Relaxed crystal structures

Cs4KLiFe2F12 (R-3m), relaxed in r2SCAN+U:
{"group": "R-3m", "cell": {"a": 6.344, "c": 30.862}, "sites": [["Cs", "6c", 0, 0, 0.1333], ["Cs", "6c", 0, 0, 0.2857], ["K", "3a", 0, 0, 0], ["Li", "3b", 0, 0, 0.5], ["Fe", "6c", 0, 0, 0.4159], ["F", "18h", 0.1384, 0.8616, 0.4565], ["F", "18h", 0.1457, 0.8543, 0.6185]]}

LiFeF4 (P-421m), relaxed in r2SCAN+U:
{"group": "P-42_1m", "cell": {"a": 4.627, "c": 6.054}, "sites": [["Fe", "2c", 0, 0.5, 0.1386], ["Li", "2c", 0, 0.5, 0.6162], ["F", "4e", 0.2995, 0.7995, 0.1097], ["F", "4e", 0.3013, 0.8013, 0.6387]]}
